Relaxed surfaces of BaKNaCu4O8 (Fmm2)

Miller indices refer to the conventional cell with roughly a = 11.4 Å, b = 7.1 Å, c = 10.8 Å. A slab's termination, or an adsorbate's site, needn't be the most stable one. Unless it was free, the lattice is the bulk crystal's, which may come from another functional.

A (013) slab (7 Ba, 28 Cu, 7 K, 7 Na and 56 O atoms), relaxed in r2SCAN+U with the first 41 atoms held:
105
Lattice="11.3755 0 0 0 11.9953 0 0 0 27.0844" pbc="T T F"
Cu 2.844 5.896 11.538
Cu 8.532 5.896 11.538
K 0 0.09 11.917
O 1.635 2.144 11.913
O 9.741 2.144 11.913
O 4.053 2.053 11.958
O 7.322 2.053 11.958
Na 0 8.126 11.994
Ba 0 4.225 12.188
Cu 2.844 10.295 12.332
Cu 8.532 10.295 12.332
O 1.604 6.479 12.749
O 4.084 6.525 12.726
O 7.292 6.525 12.726
O 9.771 6.479 12.749
Cu 2.844 2.71 13.146
Cu 8.532 2.71 13.146
K 5.688 8.899 13.526
O 4.053 10.953 13.521
O 7.322 10.953 13.521
Na 5.688 4.939 13.603
O 1.635 10.862 13.567
O 9.741 10.862 13.567
Ba 5.688 1.039 13.797
Cu 2.844 7.109 13.94
Cu 8.532 7.109 13.94
O 1.604 3.338 14.335
O 9.771 3.338 14.335
O 4.084 3.293 14.358
O 7.292 3.293 14.358
Cu 2.844 11.519 14.755
Cu 8.532 11.519 14.755
K 0 5.713 15.135
O 1.635 7.767 15.13
O 9.741 7.767 15.13
Na 0 1.753 15.212
O 4.053 7.676 15.176
O 7.322 7.676 15.176
Ba 0 9.848 15.405
Cu 2.844 3.923 15.549
Cu 8.532 3.923 15.549
O 2.699 3.679 7.644
O 9.904 4.276 8.005
K 0.259 6.198 8.24
Cu 2.845 2.057 8.372
O 3.356 8.323 8.432
O 1.957 8.471 8.466
O 9.456 10.295 8.453
Na 11.057 2.529 8.76
O 7.103 10.379 8.764
Cu 8.356 11.744 8.792
Ba 0.375 10.912 8.948
Cu 2.864 4.642 9.122
Cu 8.761 4.823 9.132
O 9.723 0.84 9.435
O 3.982 1.017 9.422
O 1.495 1.196 9.418
O 7.26 0.995 9.511
Cu 8.414 9.708 9.847
Cu 2.77 9.057 9.995
K 5.705 3.116 10.066
Na 5.511 11.39 10.05
O 7.377 5.382 10.193
O 1.611 5.31 10.34
O 4.084 5.4 10.307
O 9.868 5.489 10.364
Ba 5.718 7.399 10.539
Cu 2.811 1.512 10.713
Cu 8.528 1.521 10.691
O 4.075 9.594 11.13
O 9.769 9.659 11.113
O 1.544 9.783 11.114
O 7.285 9.501 11.253
O 1.497 0.214 15.708
O 7.261 0.171 15.937
O 9.785 0.034 15.997
O 3.946 0.072 16.127
Cu 2.866 8.366 16.346
Cu 8.56 8.345 16.358
O 1.503 4.311 16.704
O 9.762 4.403 16.84
O 7.273 4.462 16.75
O 3.965 4.589 16.871
Na 5.819 10.505 16.893
Cu 8.53 0.676 17.136
K 5.58 2.434 17.149
Ba 5.691 6.693 17.089
Cu 2.451 0.452 17.23
O 4.154 8.884 17.524
O 1.69 9.15 17.54
O 7.338 8.79 17.615
O 9.876 8.632 17.68
Cu 2.56 5.063 17.939
Cu 8.537 5.264 17.893
O 1.009 1.13 18.054
Cu 3.089 10.195 18.235
Na 0.407 7.399 18.261
Ba 11.336 3.234 18.591
Cu 8.598 7.627 18.593
O 9.226 1.305 18.713
O 7.825 1.383 18.659
K 10.983 11.045 18.69
O 3.159 11.866 18.824
O 7.51 6.241 18.972
O 1.314 5.48 19.051

A (515) slab (7 Ba, 28 Cu, 7 K, 7 Na and 56 O atoms), relaxed in r2SCAN+U with the first 40 atoms held:
105
Lattice="7.8475 0 0 -3.7251 18.2714 0 0 0 26.3688" pbc="T T F"
O 0.412 5.596 11.235
Ba 6.259 3.844 11.345
O 2.165 13.024 11.31
Cu 0.354 13.007 11.467
O -1.471 13.008 11.59
O 4.051 2.125 11.717
Na 5.167 7.577 11.701
Cu 2.225 2.126 11.842
O 0.412 2.208 11.978
O 2.165 9.439 12.097
Cu 0.354 9.521 12.233
K 3.985 11.33 12.151
O -1.471 9.571 12.345
O 0.326 16.861 12.493
Cu -1.5 16.912 12.607
O 2.165 6.052 12.841
O -3.313 16.895 12.766
Ba 2.534 15.143 12.876
Cu 0.354 6.035 12.998
O 6.377 6.036 13.121
Na 5.167 0.605 13.232
O 0.326 13.424 13.248
Cu -1.5 13.425 13.373
O 4.535 13.507 13.509
O 2.165 2.467 13.628
K 3.985 4.358 13.682
Cu 0.354 2.548 13.764
O 6.377 2.599 13.876
O 0.326 9.888 14.024
Cu -1.5 9.939 14.138
O 4.535 9.922 14.297
Ba 2.534 8.171 14.407
O -1.56 17.351 14.372
Cu -3.371 17.334 14.529
O 2.652 17.335 14.652
O 0.326 6.452 14.779
Na 1.442 11.904 14.763
Cu 6.347 6.453 14.904
O 4.535 6.535 15.04
O -1.56 13.766 15.159
O -0.036 1.255 8.002
O 4.267 1.143 8.2
Cu 6.095 1.229 8.216
O 5.745 8.719 8.203
Ba -1.658 17.762 8.293
Cu 4.075 8.552 8.542
O 2.286 8.467 8.613
O 4.06 16.163 8.696
Na 1.166 3.112 8.802
K -0.054 6.979 8.792
Cu 2.346 16.216 8.913
O 0.518 16.254 8.887
O 5.762 5.014 9.017
O 2.262 5.065 9.325
Cu 4.078 5.15 9.269
O 4.009 12.406 9.434
Cu 2.298 12.487 9.63
Ba -1.578 10.771 9.665
O 0.47 12.503 9.697
O 5.906 1.611 9.948
Cu 4.1 1.613 9.968
Na -2.668 14.452 10.008
O 2.283 1.58 10.072
Cu 2.196 9.017 10.336
O 4.033 9.02 10.274
O 0.38 9.113 10.462
K 7.805 0.022 10.69
Cu 0.356 16.537 10.694
O 2.168 16.507 10.666
O -1.461 16.562 10.787
O 4.039 5.557 11.021
Cu 2.207 5.572 11.087
O 2.664 13.904 15.341
Cu 4.495 13.872 15.294
K 0.225 15.619 15.304
O 0.32 2.916 15.56
O 4.541 2.871 15.744
Cu 6.35 2.934 15.676
O -1.541 10.422 15.905
Ba 2.452 1.221 16.018
Cu 4.489 10.468 16.021
O 2.659 10.456 16.06
O -3.421 17.836 16.287
Cu 2.618 17.787 16.42
Na 1.348 5.015 16.487
O 0.817 17.86 16.46
O 6.233 6.777 16.707
Cu 4.422 6.819 16.78
O 2.711 6.987 16.92
K 0.245 8.575 17.055
Cu 2.603 14.151 17.124
O 4.431 14.306 17.09
Cu 4.392 3.405 17.44
O 0.921 14.132 17.426
O 6.2 3.345 17.451
Ba -1.129 12.447 17.538
O 2.682 3.371 17.65
O 4.36 11.112 17.727
Cu 2.551 10.996 17.769
Na -2.681 16.419 17.843
O 0.882 10.915 18.142
Cu 0.688 17.918 18.235
O 2.51 18.004 18.233
O -1.024 17.929 18.398
K 0.142 1.802 18.473

A (102) slab (5 Ba, 20 Cu, 5 K, 5 Na and 40 O atoms), relaxed in r2SCAN+U with the first 25 atoms held:
75
Lattice="7.1385 0 0 -3.5692 12.595 0 0 0 27.4681" pbc="T T F"
O 1.81 4.45 11.861
O 5.328 4.45 11.861
O -1.734 10.774 11.876
O 1.734 10.774 11.876
Ba 0 8.79 12.243
K 3.569 2.235 12.783
O 1.734 0.364 12.914
O 5.405 0.364 12.914
O -1.759 6.689 12.925
O 1.759 6.689 12.925
Cu 1.785 4.991 13.61
Cu 5.354 4.991 13.61
Cu -1.785 11.284 13.62
Cu 1.785 11.284 13.62
Na 3.569 8.109 13.675
O 1.734 3.316 14.317
O 5.405 3.316 14.317
O -1.759 9.587 14.302
O 1.759 9.587 14.302
Ba 0 1.332 14.685
K 0 7.372 15.225
O 1.835 5.501 15.356
O 5.303 5.501 15.356
O -1.81 11.826 15.367
O 1.81 11.826 15.367
K 0 4.3 7.598
O 1.783 2.544 8.028
O 5.355 2.544 8.028
O -0.71 8.742 7.992
O 0.71 8.742 7.992
Cu 1.68 1.053 8.835
Cu 5.458 1.053 8.835
Cu -1.238 7.229 8.844
Cu 1.238 7.229 8.844
Na 0 10.787 8.834
O 1.696 5.576 9.425
O 5.442 5.576 9.425
O -1.839 11.941 9.43
O 1.839 11.941 9.43
Ba 3.569 3.712 9.598
K 3.569 9.832 10.028
O -1.803 7.849 10.545
O 1.803 7.849 10.545
O 1.766 1.578 10.552
O 5.372 1.578 10.552
Na 0 3.194 11.05
Cu 1.791 6.143 11.174
Cu 5.347 6.143 11.174
Cu -1.803 12.449 11.182
Cu 1.803 12.449 11.182
Na 3.569 0.609 15.996
Cu 1.779 3.827 16.042
Cu 5.36 3.827 16.042
Cu -1.78 10.139 16.047
Cu 1.78 10.139 16.047
O 1.782 2.087 16.641
O 5.356 2.087 16.641
O -1.906 8.435 16.639
O 1.906 8.435 16.639
Ba 3.569 6.312 17.435
O 1.793 4.282 17.826
O 5.345 4.282 17.826
O -1.618 10.593 17.839
O 1.618 10.593 17.839
K 3.569 12.426 17.823
Cu 1.88 2.559 18.379
Cu 5.259 2.559 18.379
Cu -1.587 8.835 18.354
Cu 1.587 8.835 18.354
Na 0 5.721 18.634
O -1.663 7.289 19.048
O 1.663 7.289 19.048
O 1.915 1.052 19.199
O 5.223 1.052 19.199
Ba 0 11.877 19.493

A (111) slab (4 Ba, 16 Cu, 4 K, 4 Na and 32 O atoms), relaxed in r2SCAN+U with the first 22 atoms held:
60
Lattice="6.7149 0 0 -2.9205 12.3891 0 0 0 26.4809" pbc="T T F"
O -0.397 4.5 11.815
O 1.5 10.695 11.815
Cu 5.255 5.987 11.916
Cu 0.437 12.182 11.916
O 2.36 1.313 11.98
O 4.257 7.508 11.98
K 0 0.174 12.129
K 1.897 6.369 12.129
O 4.355 0.644 13.178
Cu 3.357 2.162 13.241
O -0.463 6.838 13.178
Cu -1.46 8.357 13.241
O 2.321 3.668 13.303
O 4.218 9.863 13.303
Na 0 3.395 13.93
Na 1.897 9.59 13.93
O 4.394 3.004 14.491
O -0.424 9.198 14.491
Cu 3.357 4.512 14.555
Cu -1.46 10.706 14.555
O 2.306 5.99 14.694
O -2.512 12.185 14.694
O 2.951 9.656 8.101
O 4.144 0.303 8.163
Cu 2.282 11.225 8.177
Na -0.929 12.204 8.684
Na 3.591 6.534 8.95
Cu 5.236 1.289 9.238
O 3.436 12.212 9.157
O 1.459 5.952 9.283
O 4.187 2.765 9.388
Cu 0.57 7.421 9.441
O -0.584 8.819 9.462
O -0.355 2.223 10.326
Ba 1.907 3.536 10.495
Ba 3.844 9.689 10.527
Cu 5.264 3.657 10.56
O 1.519 8.362 10.631
Cu 0.431 9.805 10.646
O 4.2 5.14 10.681
O -0.647 11.269 10.74
O -0.414 11.612 15.742
Ba 4.791 0.618 15.849
Cu 1.488 0.73 15.8
O 0.4 2.192 15.768
O 4.39 5.36 15.788
Ba -0.003 6.678 15.837
Cu 3.373 6.879 15.879
O 2.267 8.333 16.011
O 2.564 1.775 16.863
Cu 1.379 3.137 16.932
O 4.48 7.805 16.998
Cu 3.353 9.225 17.193
O 0.52 4.57 17.296
O 2.296 10.71 17.274
K -0.093 9.794 17.607
K 4.897 3.467 17.838
O 5.748 0.894 18.287
Cu 3.383 11.664 18.338
O 4.278 10.114 18.483

A (013) slab (7 Ba, 28 Cu, 7 K, 7 Na and 56 O atoms), relaxed in r2SCAN+U with the first 39 atoms held:
105
Lattice="11.3755 0 0 0 11.9953 0 0 0 26.6865" pbc="T T F"
K 0 6.462 11.122
Na 0 2.502 11.199
Ba 0 10.597 11.393
Cu 2.844 4.672 11.537
Cu 8.532 4.672 11.537
O 4.084 0.902 11.931
O 7.292 0.902 11.931
O 1.604 0.856 11.954
O 9.771 0.856 11.954
Cu 2.844 9.082 12.351
Cu 8.532 9.082 12.351
K 5.688 3.276 12.731
O 4.053 5.33 12.726
O 7.322 5.33 12.726
O 1.635 5.239 12.772
O 9.741 5.239 12.772
Na 5.688 11.312 12.808
Ba 5.688 7.411 13.002
Cu 2.844 1.486 13.145
Cu 8.532 1.486 13.145
O 1.604 9.711 13.54
O 9.771 9.711 13.54
O 4.084 9.665 13.563
O 7.292 9.665 13.563
Cu 2.844 5.896 13.96
Cu 8.532 5.896 13.96
K 0 0.09 14.34
O 1.635 2.144 14.335
O 9.741 2.144 14.335
O 4.053 2.053 14.381
O 7.322 2.053 14.381
Na 0 8.126 14.417
Ba 0 4.225 14.61
Cu 2.844 10.295 14.754
Cu 8.532 10.295 14.754
O 4.084 6.525 15.149
O 7.292 6.525 15.149
O 1.604 6.479 15.172
O 9.771 6.479 15.172
K 0 0.526 7.517
O 3.923 2.404 8.117
O 7.453 2.404 8.117
O 1.543 2.445 8.192
O 9.832 2.445 8.192
Ba 0 4.497 8.259
O 3.115 6.897 8.381
O 8.26 6.897 8.381
Cu 2.756 1.052 8.529
Cu 8.619 1.052 8.529
O 1.709 7.053 8.582
O 9.666 7.053 8.582
Na 0 8.582 8.89
Cu 2.804 3.389 9.161
Cu 8.572 3.389 9.161
O 3.989 11.944 9.348
O 7.386 11.944 9.348
O 1.585 11.888 9.422
O 9.79 11.888 9.422
K 5.688 9.901 9.476
Na 5.688 5.551 9.67
Ba 5.688 1.88 9.921
Cu 2.721 7.794 9.96
Cu 8.654 7.794 9.96
O 4.064 4.115 10.276
O 7.312 4.115 10.276
O 1.575 4.186 10.272
O 9.8 4.186 10.272
Cu 2.829 0.26 10.749
Cu 8.546 0.26 10.749
O 4.044 8.413 11.072
O 7.332 8.413 11.072
O 1.551 8.581 11.09
O 9.825 8.581 11.09
Cu 2.845 2.737 15.573
Cu 8.531 2.737 15.573
O 1.598 10.751 15.996
O 9.777 10.751 15.996
O 4.031 10.852 15.992
O 7.344 10.852 15.992
Ba 5.688 1.022 16.266
K 5.688 8.852 16.294
Cu 2.848 6.994 16.446
Cu 8.528 6.994 16.446
Na 5.688 5.454 16.795
O 1.596 3.116 16.867
O 9.779 3.116 16.867
Na 0 1.574 16.985
O 3.994 3.004 16.957
O 7.382 3.004 16.957
Cu 2.791 11.575 17.127
Cu 8.584 11.575 17.127
O 4.234 7.156 17.643
O 7.142 7.156 17.643
O 1.542 7.672 17.656
O 9.834 7.672 17.656
Cu 2.744 1.924 17.794
Cu 8.632 1.924 17.794
K 0 5.511 17.783
Ba 0 9.853 17.806
O 1.557 0.498 18.087
O 9.818 0.498 18.087
O 3.911 0.574 18.146
O 7.464 0.574 18.146
Cu 2.981 7.785 18.785
Cu 8.395 7.785 18.785

A (101) slab (3 Ba, 12 Cu, 3 K, 3 Na and 24 O atoms), relaxed in r2SCAN+U with the first 15 atoms held:
45
Lattice="7.1385 0 0 0 7.8475 0 0 0 26.6753" pbc="T T F"
Na 3.569 1.045 11.819
O 1.835 5.891 12.604
O 5.303 5.891 12.604
Cu 1.785 4.079 12.754
Cu 5.354 4.079 12.754
O 1.759 2.254 12.875
O 5.379 2.254 12.875
K 0 7.71 13.062
O 1.81 4.051 14.583
O 5.328 4.051 14.583
Ba 3.569 6.259 14.589
Cu 1.785 2.225 14.705
Cu 5.354 2.225 14.705
O 1.835 0.412 14.857
O 5.303 0.412 14.857
Na 0 4.876 8.644
O 1.766 1.699 8.697
O 5.373 1.699 8.697
K 3.569 3.689 8.904
Cu 1.892 0.013 8.952
Cu 5.246 0.013 8.952
O 1.86 6.037 8.97
O 5.278 6.037 8.97
Ba 0 2.098 10.643
Cu 1.831 5.952 10.8
Cu 5.308 5.952 10.8
O 1.811 7.781 10.756
O 5.327 7.781 10.756
O 1.722 4.146 10.91
O 5.417 4.146 10.91
Na 0 4.927 15.839
O 1.649 2.167 16.529
O 5.49 2.167 16.529
Cu 1.694 0.352 16.658
Cu 5.444 0.352 16.658
O 1.747 6.364 16.693
O 5.391 6.364 16.693
K 3.569 3.843 17.273
O 1.551 0.233 18.467
O 5.588 0.233 18.467
Cu 1.538 6.274 18.478
Cu 5.6 6.274 18.478
Ba 0 2.495 18.67
O 1.56 4.597 18.793
O 5.579 4.597 18.793

A (515) slab (7 Ba, 28 Cu, 7 K, 7 Na and 56 O atoms), relaxed in r2SCAN+U with the first 40 atoms held:
105
Lattice="7.8475 0 0 -3.7251 18.2714 0 0 0 26.3987" pbc="T T F"
O 2.254 5.245 11.21
O 4.051 12.534 11.358
Cu 2.225 12.585 11.472
O 0.412 12.568 11.631
O 5.891 1.725 11.706
Ba -1.588 10.817 11.741
Cu 4.079 1.708 11.863
O 2.254 1.709 11.986
O 4.051 9.097 12.113
Na -2.68 14.549 12.098
Cu 2.225 9.099 12.238
O 0.412 9.181 12.375
K 7.71 0.031 12.547
O 2.165 16.411 12.493
Cu 0.354 16.493 12.629
O -1.471 16.544 12.741
O 4.051 5.562 12.889
Cu 2.225 5.613 13.003
O 0.412 5.596 13.162
O 2.165 13.024 13.237
Ba 6.259 3.844 13.272
Cu 0.354 13.007 13.394
O -1.471 13.008 13.517
O 4.051 2.125 13.644
Na 5.167 7.577 13.629
Cu 2.225 2.126 13.769
O 0.412 2.208 13.906
O 2.165 9.439 14.024
K 3.985 11.33 14.078
Cu 0.354 9.521 14.16
O -1.471 9.571 14.272
O 0.326 16.861 14.42
Cu -1.5 16.912 14.534
O -3.313 16.895 14.693
O 2.165 6.052 14.768
Ba 2.534 15.143 14.803
Cu 0.354 6.035 14.925
O 6.377 6.036 15.048
Na 5.167 0.605 15.16
O 0.326 13.424 15.175
K 3.842 2.562 7.722
O 1.711 1.241 7.946
Cu 0.024 1.37 8.135
O 6.085 1.464 8.113
O -0.028 8.234 8.411
O 4.268 8.079 8.607
Cu 6.098 8.191 8.618
O -2.096 15.569 8.617
Ba 2.032 6.52 8.716
O 2.297 15.411 9.022
Cu 4.083 15.469 8.956
O -0.036 4.851 9.093
Na 1.129 10.106 9.24
K -0.035 13.912 9.194
O 4.222 4.85 9.271
Cu 6.085 4.851 9.302
O -2.091 11.909 9.365
Cu 4.077 12.093 9.621
O 2.259 12.069 9.705
O -0.066 1.354 9.922
Cu 5.951 1.465 9.928
Ba -1.487 17.753 9.924
O 4.134 1.404 10.069
Cu 4.101 8.58 10.366
O 5.904 8.582 10.355
Na 1.217 3.243 10.464
O 2.282 8.56 10.466
Cu 2.204 15.992 10.735
O 4.042 16.038 10.659
O 0.392 16.083 10.855
Cu 4.077 5.204 11.085
O 5.881 5.193 11.064
K -0.073 6.988 11.097
Cu -1.49 13.427 15.297
O 4.549 13.505 15.341
O 2.15 2.506 15.595
Cu 0.339 2.474 15.692
O 6.357 2.547 15.71
K 4.101 4.418 15.697
O 0.362 9.935 15.921
Cu -1.446 9.965 16.065
O 4.594 9.952 16.158
O -1.536 17.358 16.31
Cu -3.352 17.389 16.433
Ba 2.465 8.354 16.527
O 2.666 17.403 16.471
O 0.306 6.526 16.704
Cu 6.306 6.664 16.731
O 4.615 6.773 16.983
Na 1.215 11.954 16.993
O -1.651 13.726 17.094
Cu 4.39 13.741 17.103
Na 1.394 4.679 17.332
O 2.689 13.931 17.266
Cu 6.246 2.736 17.512
O 0.241 2.796 17.501
K 0.228 15.51 17.47
O 4.552 2.82 17.796
O -1.515 10.505 17.79
Cu 4.543 10.586 17.823
Ba 2.595 1.058 17.973
O 2.843 10.538 18.007
O -3.466 17.94 18.168
Cu 2.572 17.886 18.198
O 0.899 17.841 18.56

A (203) slab (7 Ba, 28 Cu, 7 K, 7 Na and 56 O atoms), relaxed in r2SCAN+U with the first 41 atoms held:
105
Lattice="7.1385 0 0 -3.5692 20.2011 0 0 0 26.6512" pbc="T T F"
Cu 1.785 2.529 11.419
Cu 5.354 2.529 11.419
O -1.734 10.522 11.691
O 1.734 10.522 11.691
K 3.569 12.396 11.788
O 1.835 0.781 11.919
O 5.303 0.781 11.919
Na 0 5.616 11.861
Ba 0 18.967 12.044
Cu 1.785 8.774 12.19
Cu 5.354 8.774 12.19
O -1.759 16.8 12.467
O 1.759 16.8 12.467
O 1.81 7.008 12.662
O 5.328 7.008 12.662
Cu -1.785 15.032 12.941
Cu 1.785 15.032 12.941
O 1.734 2.824 13.214
O 5.405 2.824 13.214
K 3.569 4.698 13.31
O -1.734 13.283 13.441
O 1.734 13.283 13.441
Na 3.569 18.119 13.383
Ba 0 11.269 13.566
Cu 1.785 1.076 13.712
Cu 5.354 1.076 13.712
O 1.759 9.102 13.989
O 5.379 9.102 13.989
O -1.759 19.51 14.184
O 1.759 19.51 14.184
Cu 1.785 7.334 14.463
Cu 5.354 7.334 14.463
O -1.835 15.326 14.736
O 1.835 15.326 14.736
K 0 17.2 14.832
Na 3.569 10.42 14.905
O 1.734 5.585 14.964
O 5.405 5.585 14.964
Ba 0 3.57 15.089
Cu -1.785 13.579 15.235
Cu 1.785 13.579 15.235
O -0.708 19.276 7.784
O 0.708 19.276 7.784
Cu -1.275 17.682 8.446
Cu 1.275 17.682 8.446
K 0 7.461 8.559
O 1.761 5.604 8.657
O 5.377 5.604 8.657
Na 3.569 1.062 8.878
O -1.815 16.015 8.879
O 1.815 16.015 8.879
Ba 3.569 14.045 8.996
Cu 1.685 4.006 9.242
Cu 5.454 4.006 9.242
O -1.851 11.982 9.351
O 1.851 11.982 9.351
O 1.759 2.236 9.611
O 5.38 2.236 9.611
Cu -1.815 10.359 9.926
Cu 1.815 10.359 9.926
K 0 0.052 9.985
Na 0 13.461 10.055
O -1.778 18.185 10.19
O 1.778 18.185 10.19
Ba 3.569 6.529 10.309
O 1.807 8.56 10.34
O 5.331 8.56 10.34
Cu -1.827 16.429 10.666
Cu 1.827 16.429 10.666
O 1.792 4.32 11.011
O 5.347 4.32 11.011
O -1.854 14.671 11.145
O 1.854 14.671 11.145
O 1.742 1.432 15.503
O 5.396 1.432 15.503
O -1.766 11.781 15.615
O 1.766 11.781 15.615
Cu -1.83 19.877 15.978
Cu 1.83 19.877 15.978
O 1.932 7.575 16.314
O 5.206 7.575 16.314
O -1.904 18.115 16.398
O 1.904 18.115 16.398
K 0 9.421 16.519
Na 3.569 2.538 16.71
Cu 1.908 5.771 16.721
Cu 5.23 5.771 16.721
Ba 3.569 15.933 16.935
O -1.796 13.83 17.056
O 1.796 13.83 17.056
O 1.779 4.148 17.249
O 5.36 4.148 17.249
Cu -1.884 12.052 17.401
Cu 1.884 12.052 17.401
O -1.755 20.165 17.779
O 1.755 20.165 17.779
O 1.933 10.443 18.007
O 5.206 10.443 18.007
Na 0 15.247 18.044
K 0 1.874 18.061
Ba 3.569 8.652 18.118
Cu -1.646 18.398 18.14
Cu 1.646 18.398 18.14
O -1.657 16.763 18.623
O 1.657 16.763 18.623

A (112) slab (6 Ba, 24 Cu, 6 K, 6 Na and 48 O atoms), relaxed in r2SCAN+U with the first 34 atoms held:
90
Lattice="6.7149 0 0 0.8739 16.2226 0 0 0 27.8646" pbc="T T F"
O 4.218 1.705 11.875
O 6.154 5.766 11.873
O 1.271 9.784 11.904
O 3.18 13.813 11.93
Na 1.897 1.243 12.379
O 5.283 12.919 12.73
O 6.291 0.69 12.782
O 1.434 4.743 12.787
O 3.398 8.834 12.754
Ba 0.874 14.155 13.213
Cu 5.255 2.095 13.333
Cu 0.437 6.159 13.342
Cu 2.334 10.207 13.333
Cu 4.231 14.27 13.342
K 5.692 10.498 13.658
O 4.203 3.448 13.946
O 6.115 7.562 13.89
O 1.337 11.623 13.888
O 3.168 15.641 13.919
Na 3.794 7.1 14.394
O 6.306 2.554 14.745
O 1.473 6.548 14.797
O 3.332 10.601 14.803
O 5.295 14.691 14.769
Ba 1.897 3.79 15.228
Cu 0.437 7.953 15.348
Cu 4.231 16.064 15.348
Cu 5.255 3.905 15.357
Cu 2.334 12.016 15.357
K 6.715 0.133 15.674
O 2.36 1.258 15.904
O 4.191 5.276 15.934
O 1.298 13.42 15.905
O 6.101 9.306 15.961
O 5.803 2.478 7.975
Na 5.417 4.849 8.05
O 1.267 1.284 8.625
O 3.26 5.082 8.745
O 4.916 9.256 8.802
O 6.93 13.277 8.941
Ba 3.52 2.253 9.049
Cu 0.252 2.563 9.329
K 2.578 14.754 9.254
Cu 2.514 6.475 9.433
Cu 4.207 10.674 9.392
Cu 6.089 14.615 9.523
O 1.409 7.846 9.873
O 3.188 12.08 9.877
O 5.028 16.041 9.925
O 5.97 3.92 10.017
Na 0.891 11.456 10.14
O 1.393 2.887 10.759
O 5.254 11.037 10.811
O 7.179 15.173 10.824
O 3.411 7.002 10.889
Ba 5.772 8.24 11.025
Cu 5.231 0.313 11.333
Cu 2.348 8.396 11.345
Cu 4.221 12.465 11.328
Cu 0.402 4.315 11.351
K 3.802 4.513 11.59
Na 5.639 13.02 16.338
O 1.437 8.391 16.823
O 3.403 12.399 16.792
O 4.308 0.177 16.873
O 6.218 4.26 16.905
Ba 3.775 9.534 17.307
Cu 7.168 9.844 17.312
Cu 3.366 1.648 17.408
Cu 2.335 13.734 17.382
Cu 4.925 5.42 17.532
O 6.047 11.215 17.791
O 1.206 15.053 17.922
O 2.458 3.172 17.955
O 3.848 6.826 17.972
K 1.354 6.039 18.067
Na 6.848 2.514 18.582
O 1.567 10.529 18.609
O 4.443 1.917 18.859
O 3.347 14.187 18.872
Cu 3.954 3.724 18.998
Cu 7.104 11.804 19.119
Ba 5.721 15.526 19.337
Cu 2.233 15.564 19.29
O 5.149 5.22 19.375
Cu 4.688 7.054 19.546
O 4.566 8.748 19.754
O 0.412 0.612 19.902
K 3.934 11.714 19.905
O 6.241 13.023 19.959

A (513) slab (6 Ba, 24 Cu, 6 K, 6 Na and 48 O atoms), relaxed in r2SCAN+U with the first 33 atoms held:
90
Lattice="10.6085 0 0 4.4497 11.1395 0 0 0 26.7999" pbc="T T F"
O 11.386 6.666 11.469
Cu 6.62 1.08 11.615
O 6.344 6.636 11.773
O 12.376 10.991 11.917
Cu 7.65 5.406 12.074
O 7.301 10.922 12.231
K 10.507 0.137 12.299
Na 13.429 7.623 12.343
O 9.018 4.23 12.385
Ba 11.836 4.059 12.455
Cu 8.668 9.748 12.544
O 3.874 4.094 12.728
O 10.042 8.59 12.819
Cu 5.248 2.935 13.002
O 4.934 8.486 13.147
O 6.582 1.723 13.327
Cu 6.266 7.277 13.473
O 1.54 1.693 13.631
O 7.572 6.048 13.774
Cu 2.847 0.463 13.931
O 2.498 5.979 14.089
Na 8.626 2.68 14.201
K 10.153 6.334 14.156
O 8.665 10.427 14.243
Ba 11.482 10.256 14.313
Cu 3.865 4.805 14.402
O 14.128 10.291 14.586
O 5.239 3.647 14.677
Cu 4.895 9.131 14.86
O 10.739 3.543 15.005
O 6.229 7.92 15.185
Cu 1.463 2.334 15.331
O 11.795 7.89 15.488
O 1.156 2.494 7.591
Cu 2.249 1.205 8.245
O 11.297 5.112 8.208
Na 9.03 5.251 8.549
K 9.694 9.546 8.46
Cu 1.942 3.86 8.61
O 12.371 9.525 8.608
O 3.364 2.662 8.814
Ba 6.22 2.617 8.858
O 8.712 2.95 8.943
O 4.592 7.491 8.945
Cu 13.792 8.469 8.934
O 7.301 10.821 8.869
Cu 10.543 2.338 8.986
O 9.96 7.078 9.508
Cu 11.433 6.025 9.761
O 6.563 0.36 9.927
O 2.262 4.955 10.037
Cu 12.396 10.321 10.229
O 7.518 4.656 10.395
K 4.712 5.245 10.412
Ba 6.158 8.99 10.37
Na 3.625 1.03 10.573
O 13.835 9.236 10.564
Cu 8.891 3.48 10.69
O 10.316 2.374 10.868
O 8.703 9.039 10.873
Cu 10.013 7.819 11.168
O 5.335 2.327 11.278
O 2.738 1.064 15.658
Cu 13.095 6.707 15.787
O 8.269 1.025 15.868
Na 7.905 9.239 15.912
O 4.074 5.763 16.023
K 5.277 1.474 16.246
Ba 6.809 5.241 16.232
Cu 14.137 11.048 16.223
O 4.905 9.91 16.527
O 9.266 5.126 16.554
Cu 10.702 4.081 16.762
O 1.555 3.029 17.012
O 10.089 9.402 17.021
O 4.341 5.124 17.239
Cu 11.319 8.08 17.262
O 7.057 2.926 17.441
Cu 8.377 1.851 17.473
O 12.864 7.129 17.524
O 9.773 0.751 17.839
Ba 1.721 0.527 18.036
K 5.298 7.842 18.02
Cu 9.533 6.07 18.125
O 7.524 9.675 18.098
O 7.952 6.979 18.183
Na 2.358 4.964 18.28
Cu 8.907 8.596 18.293
O 10.783 4.807 18.414
O 10.379 7.632 18.84
